Relaxed structures from a DFT study of SiFCH3 adsorbed on Mo(110)

They can include metastable forms and reference structures, such as a clean host or a free molecule. Learned potentials proposed many of the starting structures, and made any amorphous part.

A slab (CFH3Mo64Si), relaxed in rev-vdW-DF2 with the first 32 atoms held:
70
Lattice="10.9074 0 0 -3.6358 10.2836 0 0 0 25" pbc="T T F"
Mo 0 0 6
Mo 2.727 0 6
Mo 5.454 0 6
Mo 8.181 0 6
Mo -0.909 2.571 6
Mo 1.818 2.571 6
Mo 4.545 2.571 6
Mo 7.272 2.571 6
Mo -1.818 5.142 6
Mo 0.909 5.142 6
Mo 3.636 5.142 6
Mo 6.363 5.142 6
Mo -2.727 7.713 6
Mo 0 7.713 6
Mo 2.727 7.713 6
Mo 5.454 7.713 6
Mo 0.909 1.285 8.226
Mo 3.636 1.285 8.226
Mo 6.363 1.285 8.226
Mo 9.089 1.285 8.226
Mo 0 3.856 8.226
Mo 2.727 3.856 8.226
Mo 5.454 3.856 8.226
Mo 8.181 3.856 8.226
Mo -0.909 6.427 8.226
Mo 1.818 6.427 8.226
Mo 4.545 6.427 8.226
Mo 7.272 6.427 8.226
Mo -1.818 8.998 8.226
Mo 0.909 8.998 8.226
Mo 3.636 8.998 8.226
Mo 6.363 8.998 8.226
Mo 1.836 2.597 10.425
Mo 2.732 0.009 10.466
Mo 5.453 0.002 10.455
Mo -0.908 2.57 10.47
Mo 4.549 2.568 10.464
Mo 7.278 2.564 10.467
Mo -1.817 5.142 10.456
Mo 0.904 5.145 10.462
Mo 6.366 5.133 10.465
Mo 3.644 5.151 10.466
Mo -0.009 7.72 10.466
Mo 2.721 7.715 10.465
Mo 5.452 7.707 10.467
Mo 8.177 7.714 10.465
Mo 4.55 10.282 10.468
Mo 7.271 10.276 10.456
Mo 0.894 1.312 12.608
Mo 3.645 1.269 12.6
Mo 6.376 1.284 12.605
Mo 9.102 1.306 12.633
Mo 2.722 3.846 12.587
Mo -0.014 3.869 12.608
Mo 5.45 3.852 12.601
Mo 8.187 3.855 12.607
Mo -0.917 6.434 12.608
Mo 1.819 6.423 12.599
Mo 4.528 6.41 12.595
Mo 7.289 6.39 12.593
Mo -1.815 8.993 12.65
Mo 0.897 8.998 12.606
Mo 3.592 9.001 12.578
Mo 6.347 8.95 12.659
H 5.485 8.626 14.646
Si -3.272 10.242 14.599
C 6.145 9.264 15.305
H 5.452 9.968 15.791
F 1.15 0.231 16.002
H 6.561 8.565 16.047

A slab (CFH3Mo64Si), relaxed in rev-vdW-DF2 with the first 32 atoms held:
70
Lattice="10.9074 0 0 -3.6358 10.2836 0 0 0 25" pbc="T T F"
Mo 0 0 6
Mo 2.727 0 6
Mo 5.454 0 6
Mo 8.181 0 6
Mo -0.909 2.571 6
Mo 1.818 2.571 6
Mo 4.545 2.571 6
Mo 7.272 2.571 6
Mo -1.818 5.142 6
Mo 0.909 5.142 6
Mo 3.636 5.142 6
Mo 6.363 5.142 6
Mo -2.727 7.713 6
Mo 0 7.713 6
Mo 2.727 7.713 6
Mo 5.454 7.713 6
Mo 0.909 1.285 8.226
Mo 3.636 1.285 8.226
Mo 6.363 1.285 8.226
Mo 9.089 1.285 8.226
Mo 0 3.856 8.226
Mo 2.727 3.856 8.226
Mo 5.454 3.856 8.226
Mo 8.181 3.856 8.226
Mo -0.909 6.427 8.226
Mo 1.818 6.427 8.226
Mo 4.545 6.427 8.226
Mo 7.272 6.427 8.226
Mo -1.818 8.998 8.226
Mo 0.909 8.998 8.226
Mo 3.636 8.998 8.226
Mo 6.363 8.998 8.226
Mo 9.071 5.116 10.425
Mo 5.458 0.004 10.467
Mo 8.19 0 10.465
Mo -0.905 2.568 10.464
Mo 1.816 2.571 10.455
Mo 4.541 2.576 10.465
Mo 7.266 2.56 10.466
Mo 0.903 5.134 10.466
Mo 3.626 5.148 10.466
Mo 6.358 5.146 10.462
Mo -2.725 7.712 10.47
Mo 0.007 7.716 10.456
Mo 2.724 7.716 10.465
Mo 5.454 7.712 10.456
Mo -3.627 10.28 10.467
Mo -0.905 10.279 10.467
Mo 0.915 1.273 12.605
Mo 3.619 1.326 12.578
Mo 6.374 1.307 12.594
Mo 9.092 1.29 12.601
Mo 0.019 3.853 12.6
Mo 2.722 3.868 12.606
Mo 5.458 3.857 12.599
Mo 8.189 3.864 12.587
Mo -0.94 6.432 12.607
Mo 1.824 6.426 12.65
Mo 4.535 6.432 12.608
Mo 7.254 6.436 12.608
Mo -1.834 8.979 12.632
Mo 3.677 8.995 12.593
Mo 6.366 8.993 12.607
Mo 0.949 9.029 12.659
Si 0.156 7.391 14.597
H 0.954 9.962 14.643
C 0.58 9.124 15.302
H -0.314 9.536 15.794
F 0.168 6.562 16.002
H 1.382 8.967 16.039

A slab (CFH3Mo64Si), relaxed in rev-vdW-DF2 with the first 32 atoms held:
70
Lattice="10.9074 0 0 -3.6358 10.2836 0 0 0 25" pbc="T T F"
Mo 0 0 6
Mo 2.727 0 6
Mo 5.454 0 6
Mo 8.181 0 6
Mo -0.909 2.571 6
Mo 1.818 2.571 6
Mo 4.545 2.571 6
Mo 7.272 2.571 6
Mo -1.818 5.142 6
Mo 0.909 5.142 6
Mo 3.636 5.142 6
Mo 6.363 5.142 6
Mo -2.727 7.713 6
Mo 0 7.713 6
Mo 2.727 7.713 6
Mo 5.454 7.713 6
Mo 0.909 1.285 8.226
Mo 3.636 1.285 8.226
Mo 6.363 1.285 8.226
Mo 9.089 1.285 8.226
Mo 0 3.856 8.226
Mo 2.727 3.856 8.226
Mo 5.454 3.856 8.226
Mo 8.181 3.856 8.226
Mo -0.909 6.427 8.226
Mo 1.818 6.427 8.226
Mo 4.545 6.427 8.226
Mo 7.272 6.427 8.226
Mo -1.818 8.998 8.226
Mo 0.909 8.998 8.226
Mo 3.636 8.998 8.226
Mo 6.363 8.998 8.226
Mo 0.928 5.165 10.427
Mo 2.72 0.002 10.464
Mo 10.903 0.006 10.47
Mo 1.816 2.573 10.47
Mo 4.544 2.572 10.457
Mo 7.27 2.566 10.46
Mo 9.986 2.565 10.46
Mo 3.641 5.139 10.463
Mo 6.37 5.138 10.464
Mo -1.807 5.153 10.461
Mo -2.725 7.712 10.457
Mo -0.003 7.716 10.464
Mo 2.732 7.722 10.465
Mo 5.457 7.712 10.467
Mo 1.812 10.282 10.465
Mo 4.541 10.281 10.462
Mo 0.938 1.293 12.618
Mo 3.637 1.29 12.604
Mo 6.341 1.289 12.592
Mo 9.058 1.269 12.646
Mo 0.041 3.851 12.619
Mo 2.745 3.85 12.613
Mo 5.459 3.853 12.609
Mo 8.16 3.853 12.642
Mo -0.929 6.428 12.605
Mo 1.807 6.417 12.587
Mo 4.538 6.428 12.601
Mo 7.274 6.417 12.605
Mo -1.823 9.002 12.605
Mo 0.907 8.994 12.6
Mo 3.631 8.979 12.602
Mo 6.367 8.973 12.584
Si 9.739 3.075 14.63
F 9.559 1.378 14.941
C 9.53 3.713 16.382
H -1.288 4.808 16.393
H 8.543 3.427 16.776
H -0.603 3.281 17.034

A slab (CFH3Mo64Si), relaxed in rev-vdW-DF2 with the first 32 atoms held:
70
Lattice="10.9074 0 0 -3.6358 10.2836 0 0 0 25" pbc="T T F"
Mo 0 0 6
Mo 2.727 0 6
Mo 5.454 0 6
Mo 8.181 0 6
Mo -0.909 2.571 6
Mo 1.818 2.571 6
Mo 4.545 2.571 6
Mo 7.272 2.571 6
Mo -1.818 5.142 6
Mo 0.909 5.142 6
Mo 3.636 5.142 6
Mo 6.363 5.142 6
Mo -2.727 7.713 6
Mo 0 7.713 6
Mo 2.727 7.713 6
Mo 5.454 7.713 6
Mo 0.909 1.285 8.226
Mo 3.636 1.285 8.226
Mo 6.363 1.285 8.226
Mo 9.089 1.285 8.226
Mo 0 3.856 8.226
Mo 2.727 3.856 8.226
Mo 5.454 3.856 8.226
Mo 8.181 3.856 8.226
Mo -0.909 6.427 8.226
Mo 1.818 6.427 8.226
Mo 4.545 6.427 8.226
Mo 7.272 6.427 8.226
Mo -1.818 8.998 8.226
Mo 0.909 8.998 8.226
Mo 3.636 8.998 8.226
Mo 6.363 8.998 8.226
Mo 4.527 10.257 10.425
Mo -0.001 0.001 10.47
Mo 2.72 0.007 10.467
Mo 5.449 0.003 10.464
Mo -0.909 2.579 10.457
Mo 1.812 2.573 10.468
Mo 4.546 2.569 10.455
Mo 7.266 2.562 10.466
Mo -1.814 5.141 10.465
Mo 0.911 5.147 10.467
Mo 3.642 5.139 10.465
Mo 6.372 5.135 10.466
Mo -2.728 7.712 10.456
Mo -0.003 7.721 10.465
Mo 2.719 7.704 10.466
Mo 5.459 7.709 10.462
Mo 0.896 1.264 12.633
Mo 3.622 1.287 12.605
Mo 6.354 1.302 12.6
Mo 9.104 1.257 12.607
Mo 2.771 3.854 12.578
Mo 5.466 3.856 12.606
Mo 1.835 6.445 12.594
Mo 4.543 6.432 12.599
Mo 7.28 6.42 12.608
Mo -0.925 6.465 12.593
Mo -1.824 9 12.607
Mo 0.913 9.002 12.601
Mo 3.64 9.008 12.586
Mo 6.377 8.985 12.609
Mo 0.016 3.905 12.659
Mo 8.178 3.862 12.651
Si 9.641 2.611 14.596
H 0.893 4.22 14.645
C 0.227 3.587 15.302
H 0.914 2.881 15.793
F 8.854 2.344 15.999
H -0.188 4.29 16.041

A slab (CFH3Mo64Si), relaxed in rev-vdW-DF2 with the first 32 atoms held:
70
Lattice="10.9074 0 0 -3.6358 10.2836 0 0 0 25" pbc="T T F"
Mo 0 0 6
Mo 2.727 0 6
Mo 5.454 0 6
Mo 8.181 0 6
Mo -0.909 2.571 6
Mo 1.818 2.571 6
Mo 4.545 2.571 6
Mo 7.272 2.571 6
Mo -1.818 5.142 6
Mo 0.909 5.142 6
Mo 3.636 5.142 6
Mo 6.363 5.142 6
Mo -2.727 7.713 6
Mo 0 7.713 6
Mo 2.727 7.713 6
Mo 5.454 7.713 6
Mo 0.909 1.285 8.226
Mo 3.636 1.285 8.226
Mo 6.363 1.285 8.226
Mo 9.089 1.285 8.226
Mo 0 3.856 8.226
Mo 2.727 3.856 8.226
Mo 5.454 3.856 8.226
Mo 8.181 3.856 8.226
Mo -0.909 6.427 8.226
Mo 1.818 6.427 8.226
Mo 4.545 6.427 8.226
Mo 7.272 6.427 8.226
Mo -1.818 8.998 8.226
Mo 0.909 8.998 8.226
Mo 3.636 8.998 8.226
Mo 6.363 8.998 8.226
Mo 0.928 5.161 10.428
Mo 4.533 10.26 10.428
Mo -0.001 0.001 10.465
Mo 2.72 0.005 10.47
Mo 5.452 0.002 10.466
Mo 1.817 2.572 10.465
Mo 4.545 2.572 10.46
Mo 7.276 2.569 10.479
Mo 9.992 2.575 10.462
Mo -1.815 5.138 10.479
Mo 3.64 5.142 10.459
Mo 6.371 5.136 10.467
Mo -2.728 7.712 10.46
Mo -0.002 7.714 10.466
Mo 2.728 7.712 10.459
Mo 5.455 7.709 10.459
Mo 9.079 1.235 12.598
Mo 0.901 1.291 12.641
Mo 3.63 1.283 12.6
Mo 6.352 1.291 12.61
Mo 2.736 3.84 12.611
Mo 0.044 3.883 12.598
Mo 5.436 3.854 12.597
Mo -0.917 6.436 12.61
Mo 1.807 6.413 12.587
Mo 4.537 6.433 12.596
Mo 7.268 6.445 12.597
Mo -1.817 9.004 12.6
Mo 0.922 8.989 12.603
Mo 3.646 9.013 12.587
Mo 6.381 8.995 12.611
Mo 8.135 3.889 12.681
Si 9.804 2.709 14.537
F 8.435 3.677 15.016
H 0.434 1.617 16.15
C -0.458 2.252 16.241
H 9.675 1.707 16.801
H -0.194 3.164 16.798
